Relaxed surfaces of Zr6FeTe2 (P-62m)

Miller indices refer to the conventional cell with roughly a = 7.8 Å, c = 3.6 Å. A slab's termination, or an adsorbate's site, needn't be the most stable one. Unless it was free, the lattice is the bulk crystal's, which may come from another functional.

A (10-10) slab with H added as an adsorbate (8 Fe, 1 H, 16 Te and 48 Zr atoms), relaxed in RPBE with the first 48 atoms held:
73
Lattice="7.8848 0 0 0 14.4911 0 0 0 27.3259" pbc="T T F"
Te 4 5.434 6.649
Te 4 12.68 6.649
Te 4.023 1.811 6.703
Zr 1.643 3.629 6.702
Zr 1.643 7.239 6.702
Te 4.023 9.057 6.703
Zr 1.643 10.875 6.702
Zr 1.643 14.485 6.702
Zr 6.908 5.434 7.327
Zr 6.908 12.68 7.327
Zr 6.957 1.811 7.46
Zr 6.957 9.057 7.46
Fe 7.83 3.707 8.852
Fe 7.83 7.161 8.852
Fe 7.83 10.953 8.852
Fe 7.83 14.407 8.852
Zr 1.912 1.811 9.067
Zr 4.639 3.638 9.055
Zr 1.942 5.434 9.06
Zr 4.639 7.231 9.055
Zr 1.912 9.057 9.067
Zr 4.639 10.883 9.055
Zr 1.942 12.68 9.06
Zr 4.639 14.476 9.055
Zr 6.924 1.811 10.585
Zr 6.895 5.434 10.615
Zr 6.924 9.057 10.585
Zr 6.895 12.68 10.615
Te 3.953 1.811 11.326
Te 3.943 5.434 11.332
Te 3.953 9.057 11.326
Te 3.943 12.68 11.332
Zr 1.586 3.625 11.741
Zr 1.586 7.244 11.741
Zr 1.586 10.87 11.741
Zr 1.586 14.489 11.741
Zr 5.528 3.625 13.084
Zr 5.528 7.244 13.084
Zr 5.528 10.87 13.084
Zr 5.528 14.489 13.084
Te 0.011 1.811 13.5
Te 0 5.434 13.493
Te 0.011 9.057 13.5
Te 0 12.68 13.493
Zr 2.982 1.811 14.241
Zr 2.953 5.434 14.211
Zr 2.982 9.057 14.241
Zr 2.953 12.68 14.211
Zr 5.853 1.779 15.77
Zr 0.69 3.623 15.772
Zr 5.867 5.434 15.763
Zr 0.69 7.246 15.772
Zr 5.853 9.089 15.77
Zr 0.71 10.883 15.766
Zr 5.897 12.68 15.782
Zr 0.711 14.476 15.766
Fe 3.873 10.964 15.93
Fe 3.872 14.395 15.928
Fe 3.881 3.66 15.976
Fe 3.882 7.209 15.978
Zr 3.035 1.762 17.391
Zr 3.034 9.106 17.391
Zr 2.978 5.434 17.464
Zr 3.056 12.68 17.54
Te 0.064 1.792 18.125
Zr 5.583 3.607 18.119
Te 0.054 5.434 18.148
Zr 5.582 7.261 18.118
Te 0.063 9.076 18.125
Zr 5.611 10.956 18.223
Te 0.13 12.68 18.17
Zr 5.611 14.404 18.223
H 4.606 12.68 19.073

A (10-10) slab with H added as an adsorbate (8 Fe, 1 H, 16 Te and 48 Zr atoms), relaxed in RPBE with the first 48 atoms held:
73
Lattice="7.8848 0 0 0 14.4911 0 0 0 27.3259" pbc="T T F"
Te 4 5.434 6.649
Te 4 12.68 6.649
Te 4.023 1.811 6.703
Zr 1.643 3.629 6.702
Zr 1.643 7.239 6.702
Te 4.023 9.057 6.703
Zr 1.643 10.875 6.702
Zr 1.643 14.485 6.702
Zr 6.908 5.434 7.327
Zr 6.908 12.68 7.327
Zr 6.957 1.811 7.46
Zr 6.957 9.057 7.46
Fe 7.83 3.707 8.852
Fe 7.83 7.161 8.852
Fe 7.83 10.953 8.852
Fe 7.83 14.407 8.852
Zr 1.912 1.811 9.067
Zr 4.639 3.638 9.055
Zr 1.942 5.434 9.06
Zr 4.639 7.231 9.055
Zr 1.912 9.057 9.067
Zr 4.639 10.883 9.055
Zr 1.942 12.68 9.06
Zr 4.639 14.476 9.055
Zr 6.924 1.811 10.585
Zr 6.895 5.434 10.615
Zr 6.924 9.057 10.585
Zr 6.895 12.68 10.615
Te 3.953 1.811 11.326
Te 3.943 5.434 11.332
Te 3.953 9.057 11.326
Te 3.943 12.68 11.332
Zr 1.586 3.625 11.741
Zr 1.586 7.244 11.741
Zr 1.586 10.87 11.741
Zr 1.586 14.489 11.741
Zr 5.528 3.625 13.084
Zr 5.528 7.244 13.084
Zr 5.528 10.87 13.084
Zr 5.528 14.489 13.084
Te 0.011 1.811 13.5
Te 0 5.434 13.493
Te 0.011 9.057 13.5
Te 0 12.68 13.493
Zr 2.982 1.811 14.241
Zr 2.953 5.434 14.211
Zr 2.982 9.057 14.241
Zr 2.953 12.68 14.211
Zr 5.866 1.725 15.791
Zr 0.701 3.606 15.779
Zr 5.847 5.422 15.751
Zr 0.686 7.242 15.769
Zr 5.842 9.088 15.751
Zr 0.702 10.898 15.78
Zr 5.875 12.765 15.794
Zr 0.73 14.487 15.779
Fe 3.852 14.462 15.785
Fe 3.944 3.571 16.016
Fe 3.838 7.218 15.956
Fe 3.936 10.991 16.017
Zr 2.969 5.382 17.404
Zr 2.994 9.108 17.368
Zr 3.058 1.669 17.504
Zr 3.044 12.84 17.547
Zr 5.57 3.589 18.121
Te 0.045 5.435 18.13
Zr 5.554 7.249 18.081
Te 0.053 9.062 18.115
Zr 5.568 10.914 18.123
Te 0.089 1.799 18.156
Te 0.08 12.696 18.174
Zr 5.613 0.002 18.317
H 3.624 0.02 18.891

A (10-10) slab (8 Fe, 16 Te and 48 Zr atoms), relaxed in RPBE with the first 48 atoms held:
72
Lattice="7.8848 0 0 0 14.4911 0 0 0 27.3259" pbc="T T F"
Te 4 5.434 6.649
Te 4 12.68 6.649
Te 4.023 1.811 6.703
Zr 1.643 3.629 6.702
Zr 1.643 7.239 6.702
Te 4.023 9.057 6.703
Zr 1.643 10.875 6.702
Zr 1.643 14.485 6.702
Zr 6.908 5.434 7.327
Zr 6.908 12.68 7.327
Zr 6.957 1.811 7.46
Zr 6.957 9.057 7.46
Fe 7.83 3.707 8.852
Fe 7.83 7.161 8.852
Fe 7.83 10.953 8.852
Fe 7.83 14.407 8.852
Zr 1.912 1.811 9.067
Zr 4.639 3.638 9.055
Zr 1.942 5.434 9.06
Zr 4.639 7.231 9.055
Zr 1.912 9.057 9.067
Zr 4.639 10.883 9.055
Zr 1.942 12.68 9.06
Zr 4.639 14.476 9.055
Zr 6.924 1.811 10.585
Zr 6.895 5.434 10.615
Zr 6.924 9.057 10.585
Zr 6.895 12.68 10.615
Te 3.953 1.811 11.326
Te 3.943 5.434 11.332
Te 3.953 9.057 11.326
Te 3.943 12.68 11.332
Zr 1.586 3.625 11.741
Zr 1.586 7.244 11.741
Zr 1.586 10.87 11.741
Zr 1.586 14.489 11.741
Zr 5.528 3.625 13.084
Zr 5.528 7.244 13.084
Zr 5.528 10.87 13.084
Zr 5.528 14.489 13.084
Te 0.011 1.811 13.5
Te 0 5.434 13.493
Te 0.011 9.057 13.5
Te 0 12.68 13.493
Zr 2.982 1.811 14.241
Zr 2.953 5.434 14.211
Zr 2.982 9.057 14.241
Zr 2.953 12.68 14.211
Zr 5.857 1.812 15.762
Zr 0.695 3.635 15.775
Zr 5.88 5.434 15.77
Zr 0.695 7.233 15.775
Zr 5.857 9.056 15.762
Zr 0.695 10.881 15.775
Zr 5.881 12.68 15.77
Zr 0.695 14.479 15.775
Fe 3.884 3.7 15.967
Fe 3.885 7.168 15.967
Fe 3.885 10.945 15.967
Fe 3.885 14.415 15.967
Zr 3.019 1.812 17.373
Zr 3.019 9.057 17.372
Zr 2.973 5.434 17.491
Zr 2.974 12.68 17.491
Te 0.081 1.811 18.136
Zr 5.59 3.627 18.13
Zr 5.59 7.241 18.129
Te 0.081 9.057 18.136
Zr 5.59 10.875 18.13
Zr 5.59 14.485 18.131
Te 0.059 5.434 18.181
Te 0.06 12.68 18.182
